Relaxed crystal structures

Tl2FePd3S6 (P-3m1), relaxed in r2SCAN:
{"group": "P-3m1", "cell": {"a": 6.898, "c": 6.172}, "sites": [["Tl", "2d", "1/3", "2/3", 0.3867], ["Fe", "1a", 0, 0, 0], ["Pd", "3e", 0.5, 0, 0], ["S", "6i", 0.1643, 0.8357, 0.7999]]}

TlFe2S3 (Cmcm), relaxed in r2SCAN:
{"group": "Cmcm", "cell": {"a": 9.043, "b": 11.04, "c": 5.467}, "sites": [["Tl", "4c", 0.5, 0.165, 0.25], ["Fe", "8e", 0.353, 0.5, 0], ["S", "4c", 0.5, 0.6174, 0.25], ["S", "8g", 0.2218, 0.3854, 0.25]]}

TlFeS2 (I-42d), relaxed in r2SCAN:
{"group": "I-42d", "cell": {"a": 6.754, "c": 8.819}, "sites": [["Fe", "4a", 0, 0, 0], ["Tl", "4b", 0, 0, 0.5], ["S", "8d", 0.1409, 0.25, 0.125]]}

TlFeS2 (Ima2), relaxed in r2SCAN:
{"group": "Ima2", "cell": {"a": 6.872, "b": 9.11, "c": 6.324}, "sites": [["Fe", "4b", 0.25, 0.8698, 0], ["Tl", "4b", 0.25, 0.3507, 0.0434], ["S", "4a", 0, 0, 0.8748], ["S", "4b", 0.25, 0.8522, 0.3495]]}

TlFeS2 (Cc), relaxed in r2SCAN:
{"group": "Ia", "cell": {"a": 6.881, "b": 9.092, "c": 6.33, "beta": 89.91}, "sites": [["Fe", "4a", 0.25, 0.87, 0], ["Tl", "4a", 0.2334, 0.3506, 0.0439], ["S", "4a", 0.9935, 0.9925, 0.8754], ["S", "4a", 0.258, 0.8523, 0.3492]]}

FeS (Pnnm), relaxed in r2SCAN:
{"group": "Pnnm", "cell": {"a": 6.276, "b": 6.324, "c": 3.787}, "sites": [["Fe", "4g", 0.155, 0.1241, 0], ["S", "4g", 0.1963, 0.768, 0]]}

TlFeS2 (Ima2), relaxed in HSE06:
{"group": "Ima2", "cell": {"a": 6.949, "b": 9.26, "c": 6.382}, "sites": [["Fe", "4b", 0.25, 0.8698, 0], ["Tl", "4b", 0.25, 0.3555, 0.0476], ["S", "4a", 0, 0, 0.8739], ["S", "4b", 0.25, 0.851, 0.3494]]}
